Relaxed point defects in ZnPo (F-43m)

Each is one defect in a periodic cell, named by the atoms that it adds and removes. Nearby atoms may have rearranged, and its site needn't be the most stable one. Unless it was free, the lattice is the bulk crystal's, which may come from another functional.

One Zn vacancy (Po32Zn31), relaxed in r2SCAN+rVV10:
63
Lattice="0 12.5745 0 -12.5745 0 0 0 0 12.5745" pbc="T T T"
Zn -6.287 0 0
Zn -6.287 6.287 0
Zn 0 6.287 0
Zn -9.5 3.075 0.079
Zn -3.075 9.5 0.079
Po -11.149 1.426 1.426
Po -1.426 11.149 1.426
Po -4.688 1.565 1.565
Po -7.869 4.705 1.569
Po -1.565 4.688 1.565
Po -11.01 7.887 1.565
Po -4.705 7.869 1.569
Po -7.887 11.01 1.565
Zn -9.5 0.079 3.075
Zn -12.495 3.075 3.075
Zn -6.282 3.128 3.128
Zn -9.446 6.293 3.128
Zn -3.128 6.282 3.128
Zn -6.293 9.446 3.128
Zn -0.079 9.5 3.075
Zn -3.075 12.495 3.075
Po -7.869 1.569 4.705
Po -1.565 1.565 4.688
Po -11.006 4.705 4.705
Po -4.711 4.711 4.711
Po -7.863 7.863 4.711
Po -1.569 7.869 4.705
Po -11.01 11.01 4.688
Po -4.705 11.006 4.705
Zn -6.287 0 6.287
Zn 0 0 6.287
Zn -9.446 3.128 6.293
Zn -3.128 3.128 6.282
Zn -6.287 6.287 6.287
Zn 0 6.287 6.287
Zn -9.446 9.446 6.282
Zn -3.128 9.446 6.293
Po -11.01 1.565 7.887
Po -4.705 1.569 7.869
Po -7.863 4.711 7.863
Po -1.569 4.705 7.869
Po -11.006 7.869 7.869
Po -4.711 7.863 7.863
Po -7.869 11.006 7.869
Po -1.565 11.01 7.887
Zn -6.293 3.128 9.446
Zn -9.446 6.282 9.446
Zn -3.128 6.293 9.446
Zn -6.282 9.446 9.446
Zn -3.075 0.079 9.5
Zn -0.079 3.075 9.5
Zn -12.495 9.5 9.5
Zn -9.5 12.495 9.5
Po -7.887 1.565 11.01
Po -11.01 4.688 11.01
Po -4.705 4.705 11.006
Po -7.869 7.869 11.006
Po -1.565 7.887 11.01
Po -4.688 11.01 11.01
Po -1.426 1.426 11.149
Po -11.149 11.149 11.149
Zn -3.075 3.075 12.495
Zn -9.5 9.5 12.495
